Relaxed point defects in Zn3Be9As4Te6 (C222)

Each is one defect in a periodic cell, named by the atoms that it adds and removes. Nearby atoms may have rearranged, and its site needn't be the most stable one. Unless it was free, the lattice is the bulk crystal's, which may come from another functional.

One Te vacancy (As16Be36Te23Zn12), relaxed in HSE06:
87
Lattice="11.206 0 0 -5.603 0 -11.1618 2.8015 14.0143 5.5809" pbc="T T T"
As 1.292 1.495 -9.655
As -4.312 1.55 -9.56
Be -2.581 2.539 -8.554
Be 5.39 5.804 -8.57
Be 2.801 2.747 -8.34
Be -0.023 5.575 -8.326
As 4.271 1.505 -7.128
As -1.313 1.499 -7.046
Te 1.414 4.167 -6.951
Te 4.197 7.024 -6.956
Te 1.353 9.807 -6.963
Te 6.989 9.823 -6.981
Te -1.546 6.853 -6.935
Zn 2.806 0.009 -5.616
Zn 8.398 0.009 -5.577
Zn 5.601 0.193 -5.569
Be 8.093 5.268 -5.579
Be 2.826 5.578 -5.565
Be -0.072 8.327 -5.592
Be 5.63 8.413 -5.556
Be -2.803 11.207 -5.604
Be 2.795 11.225 -5.608
Zn 5.614 13.993 -5.581
Be 0.011 2.784 -5.55
Zn -2.739 14.002 -5.52
Be 6.563 3.618 -5.301
Te 4.316 4.178 -4.26
Te -1.411 4.162 -4.17
Te 1.408 6.993 -4.183
Te 7.002 6.988 -4.161
Te -1.395 9.82 -4.202
Te 4.217 9.848 -4.205
As 1.306 1.526 -4.069
As 6.982 1.6 -4.089
As 7.103 12.449 -4.147
As 1.501 12.481 -4.108
Be 2.89 2.777 -2.851
Be 0.011 0.017 -2.775
Be 5.601 0.042 -2.821
Zn 8.449 0.074 -2.8
Be 0.011 5.572 -2.793
Be 5.585 5.613 -2.764
Be 2.79 8.448 -2.796
Be 8.398 8.425 -2.794
Be -0.03 11.245 -2.784
Be 5.623 11.236 -2.79
Zn 0.016 13.937 -2.773
Be 2.815 13.984 -2.805
Zn 5.662 13.987 -2.791
Be 8.354 13.989 -2.789
Be 8.498 2.774 -2.693
As 4.302 1.51 -1.498
As 4.084 12.47 -1.524
As 9.654 12.524 -1.484
As 9.958 1.501 -1.422
Te 1.459 4.162 -1.424
Te 7.022 4.178 -1.36
Te 4.188 7.028 -1.382
Te 9.805 6.998 -1.401
Te 1.376 9.845 -1.382
Te 6.991 9.829 -1.374
Zn 2.823 0.002 0
Be 0.083 2.775 0.003
Be 5.627 2.753 0.006
Be 2.799 5.589 -0.019
Be 8.401 5.611 0.015
Be 5.601 8.419 0.021
Be 11.186 8.422 -0.011
Be 2.809 11.233 -0.003
Be 8.398 11.251 -0.002
Zn 2.876 13.997 -0.003
Te 9.813 4.145 1.388
Te 4.198 4.182 1.382
Te 1.417 7.008 1.391
Te 6.991 6.998 1.431
Te 4.216 9.842 1.411
Te 9.81 9.844 1.384
As 1.502 12.519 1.479
As 7.118 12.536 1.456
Be 2.816 8.408 2.823
Be 8.387 8.451 2.788
Be 5.636 11.265 2.785
Be 11.217 11.254 2.777
Zn 5.609 14.001 2.77
As 9.697 12.527 4.02
As 4.097 12.507 4.083
Zn 8.434 14.008 5.571
